Relaxed crystal structures

Ca2BiScO6 (P21/c), relaxed in r2SCAN+rVV10:
{"group": "P2_1/c", "cell": {"a": 5.552, "b": 5.755, "c": 9.706, "beta": 124.75}, "sites": [["Ca", "4e", 0.2657, 0.0559, 0.7502], ["Bi", "2a", 0, 0, 0], ["Sc", "2d", 0.5, 0, 0.5], ["O", "4e", 0.1392, 0.0436, 0.2497], ["O", "4e", 0.2539, 0.6997, 0.0584], ["O", "4e", 0.3613, 0.1998, 0.0575]]}

Ca2BiO2(AsO4) (Cmc21), relaxed in r2SCAN+rVV10:
{"group": "Cmc2_1", "cell": {"a": 8.82, "b": 11.806, "c": 5.545}, "sites": [["Ca", "8b", 0.1966, 0.1056, 0], ["Bi", "4a", 0, 0.4086, 0.0093], ["As", "4a", 0, 0.1817, 0.4573], ["O", "4a", 0, 0.0493, 0.3341], ["O", "4a", 0, 0.185, 0.7612], ["O", "8b", 0.1528, 0.4976, 0.75], ["O", "8b", 0.1574, 0.2438, 0.3423]]}
